Relaxed structures: Pm-3m ThTe(111) on Fm-3m K2S(111)

1 cell of ThTe(111) on 1 of K2S(111), with [01-1] along [10-1]; the film is strained by −4.4% and −4.4% in the plane and +7.0% along its normal. The learned potential PET-MAD placed the film on the substrate, for up to three pairs of terminations. DFT then relaxed up to 6 Å on each side of the interface, with the rest of the substrate held and the rest of the film rigid, and the same atoms of each slab alone.

The interface (10 K, 5 S, 6 Te and 6 Th atoms), relaxed in r2SCAN+rVV10:
27
Lattice="5.2082 0 0 -2.6041 4.5104 0 0 0 48" pbc="T T F"
K 2.608 1.509 7.284
S 0.006 3.012 8.335
K 0.011 0.009 9.416
K -0.004 3.005 11.536
S 0 0 12.578
K 2.604 1.503 13.641
K 0 0 15.768
S 2.604 1.503 16.831
K 0 3.007 17.894
K 2.604 1.503 20.02
S 0 3.007 21.083
K -2.601 4.508 22.026
K 0.015 2.996 24.22
S -2.587 4.498 25.204
K 2.623 1.49 25.895
Th -2.578 4.491 28.123
Te 0.031 2.985 28.964
Th 2.634 1.482 30.302
Te -2.578 4.491 31.467
Th 0.027 2.986 32.66
Te 2.629 1.484 33.82
Th -2.579 4.491 35.01
Te 0.024 2.988 36.141
Th 2.626 1.484 37.349
Te -2.583 4.491 38.361
Th 0.019 2.985 39.595
Te 2.622 1.486 40.797

The strained slab of Pm-3m ThTe(111) alone (6 Te and 6 Th atoms), relaxed in r2SCAN+rVV10:
12
Lattice="5.2082 0 0 -2.6041 4.5104 0 0 0 25.92" pbc="T T F"
Th -2.561 4.479 6.638
Te 0.042 2.977 7.511
Th 2.645 1.474 8.768
Te -2.567 4.483 9.944
Th 0.036 2.981 11.117
Te 2.638 1.478 12.296
Th -2.57 4.485 13.486
Te 0.033 2.982 14.618
Th 2.635 1.478 15.825
Te -2.574 4.485 16.838
Th 0.028 2.979 18.072
Te 2.63 1.48 19.274

The interface (10 K, 5 S, 6 Te and 6 Th atoms), relaxed in r2SCAN+rVV10:
27
Lattice="5.2082 0 0 -2.6041 4.5104 0 0 0 46.08" pbc="T T F"
K 2.608 1.509 6.67
S 0.006 3.012 7.722
K 0.011 0.009 8.803
K -0.004 3.005 10.923
S 0 0 11.965
K 2.604 1.503 13.028
K 0 0 15.154
S 2.604 1.503 16.217
K 0 3.007 17.28
K 2.604 1.503 19.407
S 0 3.007 20.47
K 0 0.003 21.507
K 0.001 3.027 23.641
S 0 0.022 24.649
K 2.603 1.527 25.338
Te -0.001 3.033 27.067
Th -0.003 0.027 27.891
Te 2.597 1.533 29.26
Th -0.004 3.035 30.318
Te -0.004 0.028 31.507
Th 2.598 1.533 32.635
Te -0.006 3.037 33.825
Th -0.009 0.031 34.992
Te 2.596 1.536 36.194
Th -0.009 3.042 37.318
Te -0.009 0.031 38.702
Th 2.595 1.535 39.461

The strained slab of Pm-3m ThTe(111) alone (6 Te and 6 Th atoms), relaxed in r2SCAN+rVV10:
12
Lattice="5.2082 0 0 -2.6041 4.5104 0 0 0 25.92" pbc="T T F"
Te -0.002 3.039 6.694
Th -0.001 0.031 7.848
Te 2.599 1.537 9.085
Th -0.002 3.04 10.12
Te 0 0.031 11.312
Th 2.602 1.536 12.438
Te -0.002 3.039 13.628
Th -0.004 0.033 14.795
Te 2.6 1.539 15.997
Th -0.005 3.045 17.121
Te -0.005 0.034 18.505
Th 2.599 1.538 19.264
